Relaxed structures from a DFT study of interstitial O in amorphous InGaZnO4 (cooled at 270 K/ps)

They can include metastable forms and reference structures, such as a clean host or a free molecule. Learned potentials proposed many of the starting structures, and made any amorphous part.

A periodic cell (Ga24In24O97Zn24, charge -2), relaxed in r2SCAN:
169
Lattice="13.0094 0 0 0 13.0094 0 0 0 13.0094" pbc="T T T"
O 7.443 2.658 0.116
O 6.771 10.282 0.056
In 1.036 12.082 0.054
O 8.908 8.067 0.188
Ga 8.163 11.501 0.349
O 11.621 3.759 0.422
O 3.364 2.435 0.514
O 3.247 5.814 0.576
Zn 3.736 8.945 0.7
O 12.182 9.35 0.708
O 2.016 10.336 0.705
In 5.34 5.86 0.77
O 12.007 12.243 1.012
O 8.541 0.107 1.229
O 7.464 5.702 1.239
Zn 10.869 7.579 1.188
O 5.407 7.843 1.414
In 7.312 8.829 1.488
O 4.37 12.846 1.471
Zn 0.792 9.057 1.729
In 10.795 10.571 1.756
Ga 10.801 4.322 1.892
O 0.941 6.999 1.905
O 8.587 10.517 2.037
O 1.63 12.954 1.999
In 7.301 3.552 2.142
O 5.311 4.276 2.128
O 10.089 5.975 2.065
In 2.358 2.092 2.221
O 0.322 2.205 2.178
Zn 2.585 5.852 2.399
In 2.893 11.295 2.385
O 9.453 3.103 2.49
O 3.539 9.281 2.55
O 10.836 8.73 2.738
In 12.626 0.264 2.765
Zn 7.869 0.316 3.002
O 6.675 1.849 3.119
Zn 8.558 6.218 3.136
In 5.111 0.517 3.326
O 2.01 4.128 3.262
O 11.974 4.571 3.437
Ga 4.85 8.296 3.394
Zn 0.009 6.535 3.492
O 6.595 8.88 3.489
O 1.146 10.091 3.458
O 11.307 11.668 3.572
Ga 0.12 3.199 3.71
O 4.076 6.572 3.672
Zn 7.477 10.547 3.826
Zn 5.455 5.078 3.881
O 6.558 12.177 3.86
O 3.428 1.713 4.012
Ga 9.944 2.208 4.032
O 7.441 4.897 4
O 11.72 1.752 4.136
O 3.737 11.988 4.162
O 9.178 0.594 4.395
O 8.898 7.71 4.415
Ga 10.657 8.318 4.471
Ga 2.177 9.087 4.664
O 0.565 12.851 4.734
O 11.708 6.798 4.83
Zn 2.392 0.269 4.935
O 1.441 7.406 4.853
Ga 10.07 12.096 4.9
In 2.92 3.491 5.148
O 4.038 9.024 5.105
In 12.861 10.918 5.093
Zn 10.881 5.09 5.201
O 8.859 10.756 5.215
O 0.961 2.64 5.293
O 9.781 3.344 5.449
Zn 3.094 6.435 5.428
O 4.681 4.427 5.507
O 11.701 9.343 5.559
Zn 8.059 4.23 5.739
Zn 12.439 0.98 5.885
Ga 8.213 7.259 6.04
In 4.263 11.085 5.971
O 1.569 10.149 6.124
Zn 12.844 7.757 6.305
O 11.26 12.367 6.293
O 9.226 5.78 6.414
O 6.454 6.903 6.365
O 2.033 5.002 6.474
O 6.178 10.329 6.607
O 3.113 12.761 6.628
Ga 8.013 10.406 6.803
O 11.783 4.55 6.908
O 6.957 3.475 7.11
O 4.013 6.772 7.148
Zn 10.533 2.952 7.249
In 0.598 3.599 7.191
In 5.178 8.489 7.188
In 5.624 5.115 7.285
O 8.391 8.652 7.282
O 12.344 1.942 7.555
O 11.406 7.629 7.614
O 2.541 2.35 7.745
O 3.713 10.014 7.72
O 1.194 7.873 7.855
Ga 1.765 9.63 7.966
Zn 10.292 12.57 7.954
In 10.627 5.834 8.122
O 8.743 11.432 8.136
Ga 2.598 0.537 8.16
O 9.734 1.425 8.252
In 2.372 6.258 8.315
O 13.002 10.354 8.478
In 7.893 2.358 8.594
O 9.467 4.07 8.764
O 4.317 4.628 8.927
Zn 11.857 8.833 8.919
O 1.327 4.499 9.067
O 6.926 5.842 9.138
In 7.796 7.919 9.137
O 6.888 0.602 9.206
Ga 2.966 3.439 9.156
O 1.134 0.169 9.263
Zn 11.562 1.579 9.336
O 5.737 8.322 9.338
O 3.873 12.944 9.312
Zn 3.925 10.94 9.476
Ga 0.028 11.748 9.633
O 9.406 6.769 9.651
O 11.343 12.634 9.726
O 2.318 9.892 9.826
O 11.89 5.755 9.934
In 7.783 11.748 9.918
Ga 8.406 4.952 10.006
Ga 5.399 0.25 10.204
O 3.218 6.821 10.184
In 5.213 6.188 10.338
O 7.355 3.36 10.374
O 5.679 11.342 10.365
Ga 0.085 4.532 10.507
O 8.051 9.623 10.461
O 12.218 2.906 10.568
O 11.13 8.616 10.735
O 2.734 2.711 10.781
Ga 2.62 8.428 10.92
Zn 1.576 1.158 10.97
Ga 10.772 6.637 11.105
In 6.05 9.343 11.325
O 12.906 11.193 11.416
O 5.297 1.349 11.693
O 9.195 5.391 11.681
Zn 9.557 9.29 11.694
Ga 6.232 3.013 11.77
O 6.535 7.071 11.837
O 7.99 12.693 11.763
O 5.123 4.518 11.91
O 1.167 8.043 11.905
O 4.107 8.943 11.896
Zn 12.667 9.218 11.878
O 1.042 4.836 12.019
In 11.207 12.468 11.984
O 2.676 12.916 12.027
O 10.267 1.352 12.14
O 0.001 0.921 12.164
Ga 11.841 2.391 12.346
In 2.969 4.139 12.361
Ga 8.133 6.438 12.712
O 11.643 6.695 12.698
O 9.888 10.944 12.67
Ga 8.537 1.216 12.768
Ga 3.982 0.767 12.949
Zn 0.575 6.49 12.96

A periodic cell (Ga24In24O97Zn24, charge -2), relaxed in HSE06:
169
Lattice="13.0094 0 0 0 13.0094 0 0 0 13.0094" pbc="T T T"
O 6.777 10.282 0.03
O 7.442 2.651 0.105
In 1.033 12.088 0.07
O 8.886 8.063 0.185
Ga 8.165 11.504 0.336
O 3.339 2.438 0.523
O 11.621 3.729 0.45
O 3.263 5.786 0.57
Zn 3.803 9.001 0.666
O 12.185 9.351 0.729
O 2.011 10.358 0.722
In 5.341 5.841 0.777
O 12.006 12.246 1.027
O 8.511 0.108 1.213
O 7.458 5.668 1.205
Zn 10.851 7.569 1.189
O 5.434 7.822 1.384
In 7.305 8.846 1.466
O 4.354 12.875 1.488
Zn 0.814 9.057 1.724
In 10.794 10.57 1.753
Ga 10.797 4.314 1.905
O 0.953 6.996 1.91
O 8.584 10.522 2.016
O 1.623 12.948 2.016
In 7.298 3.544 2.137
O 5.321 4.274 2.133
O 10.086 5.962 2.074
In 2.36 2.081 2.232
O 0.336 2.188 2.203
Zn 2.597 5.849 2.387
In 2.892 11.307 2.402
O 9.448 3.106 2.506
O 3.648 9.365 2.49
O 10.791 8.736 2.727
In 12.629 0.258 2.776
Zn 7.861 0.33 2.997
O 6.659 1.854 3.111
Zn 8.557 6.213 3.142
In 5.109 0.52 3.332
O 2.013 4.128 3.265
O 11.976 4.556 3.447
Ga 4.856 8.314 3.376
Zn 0.039 6.515 3.509
O 6.606 8.875 3.46
O 1.186 10.065 3.475
O 11.313 11.659 3.574
Ga 0.118 3.185 3.72
O 4.09 6.593 3.654
Zn 7.473 10.552 3.81
O 6.551 12.183 3.844
Zn 5.462 5.08 3.882
O 3.423 1.715 4.017
Ga 9.95 2.206 4.038
O 7.442 4.889 3.996
O 11.722 1.742 4.137
O 3.74 11.998 4.177
O 9.193 0.587 4.369
O 8.904 7.694 4.433
Ga 10.658 8.307 4.455
Ga 2.165 9.073 4.719
O 0.562 12.836 4.744
O 11.715 6.801 4.821
O 1.454 7.386 4.867
Ga 10.069 12.089 4.895
Zn 2.393 0.268 4.955
In 2.913 3.498 5.133
O 4.024 9.035 5.083
In 12.864 10.906 5.072
Zn 10.896 5.091 5.217
O 8.842 10.77 5.215
O 0.966 2.645 5.298
Zn 3.122 6.424 5.425
O 9.787 3.335 5.455
O 4.658 4.452 5.505
O 11.702 9.342 5.532
Zn 8.069 4.228 5.74
Zn 12.424 0.965 5.892
In 4.264 11.081 5.97
Ga 8.219 7.254 6.055
O 1.534 10.135 6.147
Zn 12.829 7.759 6.313
O 11.236 12.369 6.296
O 9.235 5.778 6.419
O 6.462 6.897 6.388
O 2.045 4.983 6.484
O 6.168 10.32 6.593
O 3.112 12.746 6.646
Ga 8.002 10.407 6.8
O 11.794 4.56 6.923
O 6.952 3.483 7.114
O 4.018 6.78 7.148
In 0.6 3.597 7.19
In 5.184 8.488 7.197
Zn 10.529 2.966 7.261
In 5.617 5.114 7.284
O 8.377 8.656 7.286
O 12.336 1.955 7.552
O 11.402 7.629 7.624
O 3.711 10.002 7.701
O 2.531 2.338 7.766
O 1.202 7.858 7.854
Ga 1.754 9.616 7.981
Zn 10.269 12.582 7.959
In 10.631 5.837 8.129
O 8.715 11.443 8.132
Ga 2.598 0.53 8.172
O 9.719 1.439 8.265
In 2.382 6.255 8.306
O 13 10.341 8.516
In 7.88 2.363 8.594
O 9.461 4.081 8.757
O 4.314 4.627 8.918
Zn 11.835 8.833 8.934
O 1.327 4.506 9.061
O 6.918 5.844 9.143
In 7.797 7.917 9.137
O 6.878 0.614 9.21
Ga 2.96 3.444 9.155
O 1.135 0.158 9.272
Zn 11.564 1.578 9.339
O 5.754 8.335 9.319
O 3.872 12.94 9.322
Zn 3.933 10.935 9.455
O 9.403 6.773 9.638
Ga 0.02 11.749 9.648
O 11.342 12.635 9.732
O 2.334 9.879 9.813
O 11.878 5.744 9.942
In 7.771 11.754 9.911
Ga 8.403 4.958 9.995
Ga 5.396 0.251 10.207
O 3.238 6.827 10.165
In 5.216 6.179 10.336
O 7.356 3.363 10.368
O 8.053 9.629 10.447
O 5.687 11.345 10.352
Ga 0.087 4.533 10.504
O 12.219 2.909 10.575
O 2.725 2.723 10.781
O 11.122 8.608 10.752
Ga 2.629 8.424 10.913
Zn 1.574 1.156 10.979
Ga 10.766 6.632 11.107
In 6.064 9.342 11.301
O 12.904 11.203 11.432
O 5.29 1.352 11.694
O 9.188 5.412 11.664
Zn 9.546 9.299 11.695
O 7.997 12.688 11.746
Ga 6.235 3.015 11.764
O 6.542 7.082 11.796
O 5.124 4.516 11.905
O 1.177 8.051 11.899
O 4.121 8.967 11.861
Zn 12.665 9.217 11.897
O 1.052 4.844 12.006
In 11.216 12.472 11.998
O 10.265 1.341 12.146
O 2.664 12.93 12.055
O 12.999 0.921 12.171
Ga 11.831 2.389 12.345
In 2.965 4.131 12.362
Ga 8.113 6.441 12.697
O 11.64 6.697 12.698
O 9.896 10.953 12.669
Ga 8.531 1.209 12.756
Ga 3.977 0.781 12.958
Zn 0.574 6.496 12.953
